Relaxed point defects in AgIn5S8 (Pmma)

Each is one defect in a periodic cell, named by the atoms that it adds and removes. Nearby atoms may have rearranged, and its site needn't be the most stable one. Unless it was free, the lattice is the bulk crystal's, which may come from another functional.

Ag in place of one S atom (Ag5In20S31, charge +3), loosely relaxed in r2SCAN:
56
Lattice="7.6911 -7.7049 0 -7.6911 -7.7049 0 0 0 -10.9052" pbc="T T T"
S -1.849 -13.274 -10.839
S -2.073 -9.659 -10.824
S -1.997 -5.565 -10.831
S -1.772 -1.949 -10.81
Ag 1.957 -7.782 -9.606
Ag -5.763 -8.538 -9.197
S -0.082 -11.603 -8.356
Ag -5.733 -5.937 -8.441
S -3.825 -3.944 -8.368
S -3.723 -11.558 -8.279
In -1.848 -5.868 -8.282
In 5.689 -5.851 -8.285
S -0.142 -3.846 -8.275
In -1.907 -9.582 -8.245
In 5.782 -9.568 -8.244
S 3.969 -7.751 -8.062
S -0.108 -7.745 -8.055
S 7.57 -7.667 -8.058
S -3.697 -7.708 -8.049
In 1.893 -11.265 -6.865
In 1.915 -3.868 -6.87
S -1.878 -9.572 -5.564
S 5.736 -9.564 -5.575
S -1.945 -5.862 -5.596
S 5.782 -5.861 -5.598
S -5.768 -5.81 -5.622
In -3.792 -7.749 -5.484
In -0.014 -7.651 -5.473
In 7.649 -7.736 -5.487
In 3.865 -7.646 -5.474
S -5.767 -9.512 -5.445
S 1.928 -5.855 -5.403
S 1.936 -9.444 -5.328
In -1.924 -11.585 -4.086
In -1.911 -3.878 -4.091
In -5.764 -5.785 -3.117
S 0.105 -7.692 -2.905
S 3.735 -7.692 -2.905
S -7.536 -7.629 -2.937
S -3.997 -7.626 -2.936
In -5.767 -9.529 -2.784
S 0.176 -11.591 -2.677
S 3.678 -11.586 -2.68
In 1.919 -9.493 -2.664
In 1.918 -5.853 -2.71
S 0.138 -3.835 -2.726
S 3.711 -3.834 -2.734
Ag -1.967 -7.606 -1.443
Ag 5.758 -7.607 -1.446
S 1.922 -5.706 -0.152
S 1.923 -2.178 -0.246
In -0.244 -11.293 -0.105
In 4.087 -11.291 -0.101
S 1.92 -9.948 -0.123
In 0.031 -3.916 -0.06
In 3.815 -3.916 -0.067

Ag in place of one S atom (Ag5In20S31, charge -1), loosely relaxed in r2SCAN:
56
Lattice="7.6911 -7.7049 0 -7.6911 -7.7049 0 0 0 -10.9052" pbc="T T T"
In -3.796 -11.558 -10.885
S -1.901 -13.34 -10.774
In 0.007 -11.559 -10.792
S -1.901 -9.776 -10.774
In 0.078 -3.852 -10.841
Ag -5.753 -7.692 -9.544
Ag 1.937 -7.719 -9.545
In 5.743 -9.493 -8.45
In -1.946 -5.918 -8.449
S -3.614 -11.558 -8.198
S -0.175 -11.559 -8.168
In -1.891 -9.573 -8.189
In 5.8 -5.839 -8.189
S 0.006 -3.853 -8.225
S -3.744 -7.729 -8.008
S -0.15 -7.675 -8.022
S 3.946 -7.682 -8.007
S 7.541 -7.737 -8.022
In 2.264 -11.558 -7.22
Ag -2.665 -3.853 -6.905
In 2.015 -3.854 -6.878
S -1.974 -9.494 -5.487
S 5.718 -5.918 -5.488
S 1.814 -9.501 -5.37
In 3.737 -7.769 -5.44
In -0.016 -7.675 -5.442
In -3.954 -7.641 -5.441
S -5.877 -5.911 -5.372
In -0.015 -0.033 -5.443
S -5.783 -9.571 -5.343
S 5.687 -9.59 -5.347
S -2.004 -5.82 -5.347
S 1.907 -5.841 -5.343
In -1.901 -11.559 -4.086
In -1.889 -3.853 -3.812
S -7.621 -7.765 -2.855
S -4.006 -7.681 -2.861
S 3.684 -7.73 -2.86
S 0.071 -7.647 -2.855
S 3.588 -11.559 -2.768
In -5.735 -9.545 -2.652
In 1.813 -9.522 -2.717
In -5.878 -5.89 -2.719
In 1.956 -5.866 -2.652
S 3.741 -3.853 -2.666
S 0.099 -11.558 -2.63
S 0.215 -3.853 -2.6
Ag -1.982 -7.755 -1.361
Ag 5.709 -7.655 -1.361
In 3.832 -11.558 -0.24
S 1.934 -13.32 -0.101
S 1.934 -9.796 -0.1
S 1.965 -5.629 -0.093
S 1.967 -2.076 -0.093
S -1.945 -5.581 -0.042
S -1.946 -2.125 -0.043

Ag in place of one In atom (Ag5In19S32, charge -2), relaxed in r2SCAN:
56
Lattice="7.6911 -7.7049 0 -7.6911 -7.7049 0 0 0 -10.9052" pbc="T T T"
S -1.939 -13.334 -10.809
In 0 -11.562 -10.843
S -1.939 -9.788 -10.809
S -1.905 -5.627 -10.812
In -3.847 -3.854 -10.842
S -1.903 -2.083 -10.812
Ag -5.738 -7.691 -9.561
Ag 1.952 -7.724 -9.56
S -3.735 -11.559 -8.232
S -0.184 -11.56 -8.241
In -1.872 -9.583 -8.241
In 5.719 -9.586 -8.24
In -1.973 -5.827 -8.24
In 5.818 -5.831 -8.239
S -3.667 -3.854 -8.239
S -0.114 -3.854 -8.239
S -3.715 -7.737 -8.022
S -0.132 -7.672 -8.021
S 3.976 -7.677 -8.02
S 7.56 -7.741 -8.022
In 1.918 -3.854 -6.859
Ag 1.898 -11.557 -6.848
S -1.943 -9.538 -5.526
S 5.78 -9.539 -5.524
In -7.655 -7.667 -5.454
In -3.887 -7.667 -5.453
In 0.036 -7.748 -5.452
In 3.804 -7.747 -5.452
S -1.911 -5.876 -5.524
S 5.749 -5.876 -5.525
S -5.769 -9.571 -5.37
S 1.921 -5.843 -5.371
S 1.923 -9.502 -5.345
S -5.77 -5.914 -5.344
In -1.892 -11.559 -4.077
In -1.942 -3.855 -4.076
S -7.587 -7.735 -2.873
S -3.952 -7.736 -2.873
S 0.101 -7.675 -2.87
S 3.738 -7.677 -2.872
S 0.129 -11.559 -2.669
S 3.725 -11.559 -2.671
In -5.769 -9.548 -2.676
In 1.919 -9.536 -2.732
In -5.769 -5.874 -2.733
In 1.922 -5.864 -2.677
S 0.136 -3.854 -2.696
S 3.716 -3.854 -2.697
Ag -1.947 -7.704 -1.337
Ag 5.746 -7.712 -1.342
S 1.923 -13.333 -0.153
S 1.921 -9.786 -0.153
S 1.924 -5.622 -0.124
S 1.925 -2.09 -0.124
In -3.839 -11.561 -0.007
In -0.002 -3.856 -0.009

In in place of one S atom (Ag4In21S31, charge +1), loosely relaxed in r2SCAN:
56
Lattice="7.6911 -7.7049 0 -7.6911 -7.7049 0 0 0 -10.9052" pbc="T T T"
S -1.877 -13.29 -10.814
S -2.029 -9.676 -10.801
S -2.097 -5.533 -10.826
S -1.68 -1.877 -10.757
In -5.036 -6.045 -10.172
Ag 1.954 -7.805 -9.595
Ag -5.845 -8.466 -9.1
S -0.107 -11.553 -8.335
S -3.728 -11.548 -8.269
S -3.759 -3.835 -8.341
S -0.144 -3.835 -8.268
In -1.913 -9.531 -8.234
In 5.747 -9.529 -8.166
In -1.907 -5.793 -8.216
In 5.741 -5.804 -8.229
S -0.132 -7.66 -8.086
S 3.956 -7.673 -8.052
S -3.72 -7.691 -7.984
S 7.539 -7.664 -7.961
In 1.912 -11.594 -6.859
In 1.919 -3.883 -6.856
S -1.971 -9.501 -5.601
S -1.927 -5.814 -5.56
S 1.902 -9.524 -5.464
S 5.76 -9.504 -5.547
In -0.034 -7.692 -5.509
In 3.84 -7.674 -5.479
S 5.742 -5.815 -5.549
In 0.004 -15.314 -5.419
S -5.777 -9.539 -5.448
In -3.874 -7.623 -5.42
S 1.898 -5.878 -5.388
S -5.768 -5.811 -5.298
In -1.959 -11.468 -4.083
In -1.89 -3.793 -4.084
S -3.983 -7.776 -2.901
S 0.086 -7.751 -2.935
S 3.676 -7.758 -2.916
S 0.073 -0.127 -2.918
In -5.764 -9.62 -2.802
In 1.867 -9.621 -2.813
S 0.072 -11.583 -2.689
S 3.75 -11.537 -2.719
In 1.883 -5.927 -2.683
S 0.137 -3.899 -2.676
S 3.672 -3.918 -2.705
In -5.87 -5.976 -2.246
Ag 5.697 -7.578 -1.467
Ag -1.953 -7.62 -1.413
In 4.154 -11.083 -0.259
S 1.925 -9.889 -0.175
S 1.962 -2.134 -0.179
In -0.201 -11.354 -0.126
S 1.899 -5.696 -0.125
In 0.062 -3.875 -0.015
In 3.828 -3.905 -0.048

In in place of one S atom (Ag4In21S31, charge +3), loosely relaxed in r2SCAN:
56
Lattice="7.6911 -7.7049 0 -7.6911 -7.7049 0 0 0 -10.9052" pbc="T T T"
In 3.802 -3.817 -10.893
S -1.854 -13.259 -10.794
S -2.065 -9.63 -10.78
S -1.982 -5.558 -10.794
S -1.783 -1.94 -10.785
Ag 1.974 -7.736 -9.59
Ag -5.667 -8.389 -9.004
S -0.131 -11.55 -8.309
S -3.701 -3.835 -8.292
S -3.71 -11.516 -8.232
In -1.858 -9.527 -8.179
In 5.747 -9.546 -8.19
In -1.847 -5.819 -8.222
In 5.695 -5.801 -8.189
S -0.12 -3.817 -8.235
S 7.534 -7.686 -8.054
S -3.618 -7.693 -7.962
S -0.07 -7.684 -8.015
S 3.966 -7.689 -8.016
In 1.927 -11.44 -6.925
In 1.922 -3.88 -6.831
S -5.751 -5.871 -5.591
S -1.847 -9.568 -5.49
S 5.774 -9.538 -5.51
S -1.901 -5.856 -5.529
S 5.805 -5.864 -5.526
In -0.01 -0.02 -5.501
S -5.756 -9.514 -5.4
S 1.955 -9.536 -5.354
In -3.747 -7.756 -5.432
In 0.042 -7.674 -5.445
In 3.862 -7.687 -5.444
S 1.96 -5.854 -5.34
In -1.878 -3.863 -4.053
In -1.896 -11.575 -4.029
In -5.702 -5.741 -3.109
S 0.146 -7.703 -2.872
S 3.742 -7.696 -2.872
S -7.508 -7.622 -2.901
S -3.988 -7.629 -2.886
In -5.735 -9.556 -2.759
In 1.941 -9.521 -2.676
In 1.939 -5.846 -2.658
S 0.163 -3.818 -2.665
S 3.738 -3.825 -2.654
S 0.191 -11.599 -2.616
S 3.717 -11.573 -2.634
Ag -1.931 -7.583 -1.422
Ag 5.77 -7.609 -1.422
S 1.89 -2.062 -0.152
In 0.783 -14.527 -0.095
S 1.951 -9.904 -0.094
S 1.946 -5.628 -0.1
In 4.075 -11.311 -0.027
In -0.208 -11.236 -0.033
In 0.021 -3.884 0

In in place of one S atom (Ag4In21S31, charge -1), loosely relaxed in r2SCAN:
56
Lattice="7.6911 -7.7049 0 -7.6911 -7.7049 0 0 0 -10.9052" pbc="T T T"
In -3.773 -11.586 -10.888
S -1.85 -13.354 -10.759
In 0.056 -11.552 -10.815
In 0.113 -3.822 -10.825
S -1.894 -2.111 -10.832
S -1.876 -9.815 -10.73
Ag -5.851 -7.692 -9.57
Ag 1.962 -7.708 -9.548
In -2.057 -6.24 -8.838
S 0.078 -3.923 -8.274
S -3.629 -11.636 -8.201
S -0.158 -11.602 -8.156
In 5.784 -9.517 -8.207
In 5.787 -5.905 -8.191
In -1.917 -9.678 -8.123
S -0.177 -7.755 -8.085
S -3.854 -7.99 -8.016
S 3.917 -7.636 -7.952
S 7.556 -7.736 -7.935
In -3.091 -4.139 -7.537
In 2.001 -3.795 -6.871
In 1.96 -11.538 -6.838
S -1.941 -9.465 -5.469
In -3.933 -7.631 -5.48
In -0.052 -7.546 -5.512
S 5.737 -5.843 -5.464
S -2.068 -5.667 -5.492
S 1.786 -9.43 -5.359
In 3.78 -7.697 -5.409
S 1.787 -13.617 -5.278
S -5.775 -9.543 -5.312
In 7.64 -7.706 -5.305
S 1.901 -5.797 -5.339
S 5.76 -9.42 -5.222
In -1.879 -11.514 -4.043
In -1.861 -3.788 -3.885
S -3.961 -7.672 -2.899
S 0.063 -7.61 -2.922
S 3.606 -11.499 -2.811
S 3.673 -7.668 -2.841
In 1.821 -9.465 -2.691
S -7.563 -7.705 -2.727
In 1.92 -5.816 -2.655
S 3.767 -3.832 -2.653
S 0.138 -11.53 -2.611
In -5.706 -9.525 -2.643
In -5.802 -5.874 -2.626
S 0.219 -3.793 -2.618
Ag -1.95 -7.936 -1.426
Ag 5.685 -7.716 -1.332
S -1.83 -5.612 -0.351
In -3.733 -3.821 -0.3
S 1.975 -9.786 -0.103
S 1.987 -5.626 -0.11
S 2.017 -2.069 -0.098
S 2.041 -13.273 -0.046

In in place of one S atom (Ag4In21S31, charge -3), loosely relaxed in r2SCAN:
56
Lattice="7.6911 -7.7049 0 -7.6911 -7.7049 0 0 0 -10.9052" pbc="T T T"
In 0.099 -3.852 -10.894
S -1.879 -13.313 -10.761
In 0.073 -11.56 -10.83
S -1.879 -9.807 -10.761
Ag -5.831 -7.726 -9.578
Ag 1.866 -7.687 -9.578
In 5.748 -9.462 -8.49
In -1.946 -5.961 -8.508
S 0.021 -3.858 -8.288
S -3.653 -11.561 -8.216
In -1.936 -9.585 -8.181
In 5.756 -5.832 -8.182
In -3.6 -3.858 -8.234
S -0.198 -11.56 -8.15
S -3.835 -7.9 -8.001
S -0.165 -7.718 -7.999
S 7.526 -7.698 -7.994
S 3.859 -7.518 -8.001
In 1.96 -3.852 -6.896
In 1.89 -11.56 -6.747
S -1.942 -9.52 -5.485
In 3.803 -7.768 -5.47
In -3.887 -7.642 -5.471
S 5.75 -5.891 -5.483
S -5.762 -9.575 -5.355
S 5.733 -9.549 -5.386
In -0.055 -7.598 -5.415
S -1.957 -5.859 -5.393
S 1.927 -5.834 -5.355
In -0.055 -0.105 -5.41
S 1.798 -9.483 -5.299
S -5.894 -5.929 -5.294
In -1.894 -11.557 -4.068
In -1.933 -3.854 -3.929
S -7.584 -7.749 -2.868
S -3.975 -7.722 -2.901
S 0.102 -7.661 -2.873
S 3.713 -7.69 -2.901
S 3.635 -11.555 -2.655
In -5.752 -9.562 -2.682
In 1.858 -9.506 -2.656
In 1.934 -5.851 -2.682
S 0.213 -3.853 -2.71
S 3.754 -3.854 -2.685
S 0.111 -11.56 -2.649
In -5.826 -5.905 -2.65
Ag -1.953 -7.877 -1.42
Ag 5.736 -7.538 -1.425
S 1.857 -13.407 -0.152
S 1.855 -9.709 -0.157
S -1.697 -5.69 -0.192
S -1.695 -2.012 -0.182
S 2.02 -5.62 -0.136
S 2.023 -2.088 -0.136
In -3.776 -11.56 -0.001
In -3.704 -3.846 -0.036

In in place of one S atom (Ag4In21S31, charge +2, atomic moments summing to 0.6 μB), loosely relaxed in r2SCAN:
56
Lattice="7.6911 -7.7049 0 -7.6911 -7.7049 0 0 0 -10.9052" pbc="T T T"
S -1.871 -13.275 -10.794
S -2.052 -9.667 -10.776
S -2.004 -5.536 -10.814
S -1.762 -1.907 -10.756
Ag 1.931 -7.753 -9.575
Ag -5.857 -8.326 -9.086
S -0.136 -11.543 -8.297
S -3.738 -3.831 -8.31
S -3.731 -11.531 -8.233
In -1.91 -9.531 -8.195
In 5.734 -9.524 -8.168
In -1.892 -5.799 -8.203
In 5.712 -5.808 -8.214
S -0.148 -3.822 -8.24
S -3.711 -7.676 -8.024
S -0.131 -7.668 -8.029
S 3.934 -7.68 -8.029
S 7.502 -7.666 -7.961
In 1.908 -11.511 -6.885
In 1.906 -3.882 -6.841
S -1.955 -9.519 -5.54
S 5.715 -9.529 -5.52
In -3.862 -7.679 -5.486
In -0.033 -7.683 -5.455
In 3.804 -7.675 -5.458
S -1.948 -5.833 -5.534
S 5.732 -5.839 -5.527
S -5.783 -9.524 -5.425
S 1.894 -9.534 -5.387
In 7.627 -7.699 -5.423
S 1.889 -5.862 -5.356
S -5.794 -5.837 -5.4
In -1.963 -11.526 -4.062
In -1.91 -3.823 -4.054
S -7.579 -7.737 -2.901
S -3.965 -7.749 -2.916
S 0.102 -7.712 -2.883
S 3.693 -7.716 -2.883
In 1.857 -13.512 -2.792
In -5.783 -9.596 -2.778
In 1.895 -9.55 -2.712
In 1.903 -5.875 -2.657
S 0.134 -3.858 -2.668
S 3.684 -3.864 -2.672
S 0.092 -11.54 -2.645
S 3.73 -11.531 -2.645
Ag -1.952 -7.628 -1.4
Ag 5.718 -7.592 -1.432
S 1.947 -2.091 -0.157
In -0.218 -11.334 -0.054
In 4.064 -11.195 -0.07
S 1.894 -9.892 -0.111
In -4.672 -6.726 -0.141
S 1.898 -5.653 -0.099
In 3.819 -3.895 -0.003
In 0.045 -3.826 -0.002

In in place of one S atom (Ag4In21S31, charge -2, atomic moments summing to 0.6 μB), loosely relaxed in r2SCAN:
56
Lattice="7.6911 -7.7049 0 -7.6911 -7.7049 0 0 0 -10.9052" pbc="T T T"
In 0.101 -3.853 -10.893
S -1.875 -13.32 -10.76
In 0.061 -11.558 -10.826
S -1.876 -9.799 -10.759
Ag -5.81 -7.708 -9.583
Ag 1.885 -7.703 -9.581
In 5.749 -9.427 -8.493
In -1.943 -5.999 -8.511
S 0.007 -3.857 -8.302
S -3.676 -11.561 -8.218
S -0.214 -11.559 -8.158
In -1.948 -9.59 -8.175
In 5.747 -5.827 -8.177
In -3.525 -3.866 -8.119
S -3.828 -7.889 -8.001
S -0.161 -7.726 -8.011
S 7.53 -7.692 -8.007
S 3.867 -7.528 -8
In 1.941 -3.852 -6.893
In 1.853 -11.559 -6.767
S -1.946 -9.524 -5.481
In 3.795 -7.756 -5.467
In -3.895 -7.653 -5.468
S 5.746 -5.887 -5.482
S -5.776 -9.573 -5.354
S 5.729 -9.545 -5.403
In -0.062 -7.607 -5.413
S -1.971 -5.854 -5.422
S 1.914 -5.838 -5.356
In -0.057 -0.094 -5.407
S 1.792 -9.477 -5.309
S -5.897 -5.933 -5.306
In -1.887 -11.558 -4.059
In -1.904 -3.854 -3.959
S -3.98 -7.717 -2.899
S 0.107 -7.666 -2.854
S 3.707 -7.694 -2.899
S -7.583 -7.744 -2.849
S 3.643 -11.557 -2.717
In -5.748 -9.562 -2.679
In 1.867 -9.51 -2.657
In -5.822 -5.902 -2.654
In 1.94 -5.848 -2.681
S 0.208 -3.852 -2.696
S 3.759 -3.853 -2.678
S 0.125 -11.559 -2.632
Ag -1.965 -7.857 -1.418
Ag 5.722 -7.56 -1.418
S -1.761 -5.662 -0.185
S -1.762 -2.043 -0.175
S 1.944 -13.343 -0.118
S 1.943 -9.772 -0.12
S 2.008 -5.625 -0.135
In -3.688 -3.851 -0.132
S 2.009 -2.082 -0.133
In -3.778 -11.56 -0.002

In in place of one Ag atom (Ag3In21S32, charge +2), loosely relaxed in r2SCAN:
56
Lattice="7.6911 -7.7049 0 -7.6911 -7.7049 0 0 0 -10.9052" pbc="T T T"
S -1.896 -13.336 -10.786
S -1.951 -9.774 -10.782
S -1.95 -5.633 -10.784
S -1.896 -2.072 -10.788
In -5.761 -7.704 -9.579
Ag 1.958 -7.704 -9.562
S -0.134 -11.569 -8.229
S -3.721 -11.539 -8.225
In -1.887 -9.582 -8.231
In 5.732 -9.589 -8.238
In -1.888 -5.826 -8.232
In 5.732 -5.82 -8.238
S -3.721 -3.868 -8.224
S -0.133 -3.84 -8.227
S -3.766 -7.705 -8.066
S 7.613 -7.704 -8.077
S -0.143 -7.704 -8.021
S 3.995 -7.705 -8.027
In 1.915 -11.527 -6.832
In 1.916 -3.88 -6.831
S 5.791 -9.533 -5.557
S 5.79 -5.874 -5.556
S -1.943 -9.536 -5.548
S -1.942 -5.872 -5.549
S -5.764 -9.53 -5.398
S 1.931 -9.536 -5.362
In -7.685 -7.702 -5.42
In -3.843 -7.703 -5.416
In 0.001 -7.704 -5.447
In 3.853 -7.703 -5.448
S -5.764 -5.877 -5.397
S 1.93 -5.872 -5.363
In -1.919 -11.56 -4.054
In -1.919 -3.848 -4.055
S -7.573 -7.704 -2.872
S -3.963 -7.706 -2.869
S 0.118 -7.703 -2.883
S 3.729 -7.703 -2.884
S 0.147 -11.577 -2.663
S 3.704 -11.578 -2.666
In -5.77 -9.542 -2.73
In 1.923 -9.541 -2.662
In -5.769 -5.868 -2.73
In 1.923 -5.866 -2.663
S 0.145 -3.831 -2.661
S 3.704 -3.83 -2.667
Ag -1.936 -7.704 -1.353
Ag 5.726 -7.704 -1.352
S 1.918 -13.38 -0.085
S 1.923 -9.834 -0.104
S 1.924 -5.574 -0.104
S 1.919 -2.027 -0.085
In -3.803 -11.591 -0.002
In -0.045 -11.518 -0.001
In -0.044 -3.89 0.001
In -3.803 -3.817 -0.001

One Ag vacancy (Ag7In40S64, charge -1), relaxed in r2SCAN:
111
Lattice="15.3821 0 0 7.6911 -7.7049 -10.9052 7.6911 7.7049 -10.9052" pbc="T T T"
Ag 25.02 -0.013 -20.48
In 13.503 -1.812 -19.13
In 21.111 -1.811 -19.134
In 13.506 1.803 -19.128
In 21.109 1.801 -19.132
S 15.304 -0.007 -18.912
S 19.308 -0.007 -18.925
S 22.96 -0.003 -18.917
S 27.037 -0.002 -18.916
S 13.455 -1.851 -16.425
S 21.155 -1.849 -16.429
In 11.538 -0.001 -16.356
In 15.38 -0.002 -16.382
In 19.229 -0.002 -16.394
In 23.074 0 -16.357
S 13.454 1.842 -16.425
S 21.154 1.841 -16.429
S 17.309 -1.847 -16.262
S 25 -1.84 -16.277
S 17.308 1.849 -16.264
S 24.999 1.845 -16.278
In 13.462 -3.859 -14.96
In 21.157 -3.857 -14.962
In 13.462 3.849 -14.959
In 21.157 3.847 -14.961
S 11.421 0.001 -13.793
S 15.496 0.001 -13.805
S 19.115 0 -13.81
S 23.186 0.001 -13.794
S 11.41 -3.85 -13.59
S 15.515 -3.853 -13.578
S 19.102 -3.854 -13.581
S 23.205 -3.849 -13.588
In 9.612 -1.84 -13.574
In 17.306 -1.837 -13.576
In 9.612 1.843 -13.573
In 17.306 1.839 -13.576
S 11.41 3.854 -13.588
S 15.516 3.857 -13.578
S 19.102 3.856 -13.581
S 23.206 3.854 -13.587
Ag 13.439 0.011 -12.215
Ag 21.119 0.01 -12.215
S 9.62 -5.649 -11.005
S 17.309 -5.619 -11.022
S 9.615 -2.07 -11.029
S 17.308 -2.088 -11.027
S 9.616 2.073 -11.026
S 17.309 2.087 -11.025
S 17.308 5.618 -11.025
S 9.62 5.654 -10.999
In 7.735 -3.891 -10.902
In 11.501 -3.888 -10.904
In 15.377 -3.856 -10.891
In 19.24 -3.856 -10.892
In 7.736 3.892 -10.901
In 11.499 3.89 -10.901
In 15.377 3.853 -10.892
In 19.24 3.853 -10.893
S 13.465 -5.624 -10.773
S 21.153 -5.625 -10.77
S 13.444 -2.101 -10.782
S 21.172 -2.102 -10.782
S 13.443 2.098 -10.778
S 21.173 2.098 -10.779
S 13.466 5.621 -10.777
S 21.151 5.622 -10.774
Ag 9.644 -0.011 -9.573
Ag 17.334 -0.012 -9.582
S 7.562 -3.852 -8.216
S 15.244 -3.869 -8.216
S 19.369 -3.867 -8.213
S 11.669 -3.85 -8.214
In 13.467 -1.851 -8.234
In 21.155 -1.85 -8.235
In 13.467 1.843 -8.233
In 21.155 1.842 -8.233
S 7.561 3.841 -8.216
S 11.669 3.841 -8.213
S 15.245 3.859 -8.216
S 19.369 3.858 -8.213
S 7.578 -0.004 -8.011
S 11.662 -0.004 -8.01
S 15.271 -0.004 -8.012
S 19.35 -0.003 -8.012
In 9.614 -3.857 -6.842
In 17.305 -3.839 -6.847
In 17.305 3.847 -6.846
In 9.614 3.863 -6.842
S 5.77 -1.842 -5.527
S 13.462 -1.842 -5.527
S 5.769 1.833 -5.527
S 13.462 1.833 -5.527
S 9.62 -1.838 -5.37
S 17.311 -1.842 -5.354
In 3.841 -0.002 -5.445
In 7.693 -0.001 -5.45
In 11.543 -0.001 -5.448
In 15.395 -0.002 -5.445
S 9.619 1.842 -5.37
S 17.31 1.846 -5.356
S 3.733 0.001 -2.888
S 7.81 0.001 -2.885
S 11.42 0.001 -2.884
S 15.497 0.001 -2.887
In 9.614 -1.843 -2.668
In 9.614 1.845 -2.666
In 1.924 -1.835 -2.613
In 1.923 1.839 -2.618
Ag 5.744 0.011 -1.316
Ag 13.439 0.012 -1.316
